Relaxed structures: Nb(110) on ZrO2(100) (polar orthorhombic hafnia structure)

The metal film is strained to fit the substrate, and the learned potential PET-MAD placed it. DFT then relaxed the substrate's upper half and the film's two nearest planes, with the rest of the film rigid.

The substrate's slab alone (48 O and 24 Zr atoms), relaxed in r2SCAN+rVV10:
72
Lattice="5.0613 5.0843 0 -10.1227 5.0843 0 0 0 29.7624" pbc="T T F"
O 0.03 1.287 5.5
O -5.031 6.371 5.5
O 0.03 6.371 5.5
O -7.622 4.002 5.714
O -2.561 4.002 5.714
O 2.5 4.002 5.714
Zr -3.847 2.564 6.45
Zr 1.214 2.564 6.45
Zr -3.847 7.648 6.45
Zr -6.284 5.182 6.616
Zr -1.223 5.182 6.616
Zr 3.838 5.182 6.616
O -2.308 1.661 7.29
O -7.37 6.746 7.29
O -2.308 6.746 7.29
O -4.948 3.856 7.591
O 0.113 3.856 7.591
O -4.948 8.941 7.591
O 0.116 1.322 8.09
O -4.946 6.407 8.09
O 0.116 6.407 8.09
O -7.329 4.3 8.458
O -2.267 4.3 8.458
O 2.794 4.3 8.458
Zr -1.218 2.582 9.055
Zr -6.279 7.666 9.055
Zr -1.218 7.666 9.055
Zr -8.959 5.119 9.337
Zr -3.897 5.119 9.337
Zr 1.164 5.119 9.337
O -2.885 1.831 9.902
O -7.946 6.916 9.902
O -2.885 6.916 9.902
O -5.255 3.813 10.425
O -0.193 3.814 10.425
O -5.254 8.898 10.425
O -0.193 1.271 10.615
O -5.255 6.356 10.615
O -0.193 6.356 10.615
O -7.93 4.337 11.105
O -2.868 4.337 11.105
O 2.193 4.337 11.105
Zr -3.896 2.571 11.699
Zr 1.165 2.571 11.699
Zr -3.896 7.655 11.699
Zr -6.282 5.112 11.976
Zr -1.221 5.113 11.976
Zr 3.84 5.113 11.976
O -2.277 1.733 12.58
O -7.338 6.817 12.58
O -2.277 6.817 12.58
O -4.945 3.861 12.944
O 0.116 3.861 12.944
O -4.945 8.946 12.944
O 0.108 1.308 13.447
O -4.953 6.393 13.447
O 0.109 6.393 13.447
O -7.377 4.185 13.733
O -2.315 4.185 13.733
O 2.746 4.185 13.733
Zr -1.225 2.631 14.419
Zr -6.286 7.715 14.419
Zr -1.225 7.715 14.419
Zr -8.909 5.098 14.579
Zr -3.847 5.098 14.579
Zr 1.214 5.098 14.579
O -2.559 1.448 15.32
O -7.62 6.532 15.32
O -2.559 6.532 15.32
O -5.034 3.823 15.531
O 0.027 3.823 15.531
O -5.034 8.908 15.531

The strained film alone (40 Nb atoms), relaxed in r2SCAN+rVV10:
40
Lattice="5.0613 5.0843 0 -10.1227 5.0843 0 0 0 29.7624" pbc="T T F"
Nb -0.971 1.562 17.881
Nb -6.032 4.104 17.881
Nb -2.995 4.104 17.881
Nb 0.041 4.104 17.881
Nb 3.078 4.104 17.881
Nb -8.057 6.646 17.881
Nb -5.02 6.646 17.881
Nb -1.983 6.646 17.881
Nb 1.054 6.646 17.881
Nb -4.008 9.188 17.881
Nb 0.041 0.293 20.125
Nb -5.02 2.836 20.125
Nb -1.984 2.836 20.125
Nb 1.053 2.836 20.125
Nb -7.045 5.378 20.125
Nb -4.008 5.378 20.125
Nb -0.971 5.378 20.125
Nb 2.065 5.378 20.125
Nb -6.033 7.92 20.125
Nb -2.996 7.92 20.125
Nb -0.972 1.563 22.483
Nb -6.034 4.106 22.483
Nb -2.997 4.106 22.483
Nb 0.04 4.106 22.483
Nb 3.077 4.106 22.483
Nb -8.058 6.648 22.483
Nb -5.021 6.648 22.483
Nb -1.984 6.648 22.483
Nb 1.052 6.648 22.483
Nb -4.009 9.19 22.483
Nb 0.04 0.292 24.813
Nb -5.021 2.834 24.813
Nb -1.984 2.834 24.813
Nb 1.052 2.834 24.813
Nb -7.046 5.377 24.813
Nb -4.009 5.377 24.813
Nb -0.972 5.377 24.813
Nb 2.065 5.377 24.813
Nb -6.033 7.919 24.813
Nb -2.997 7.919 24.813
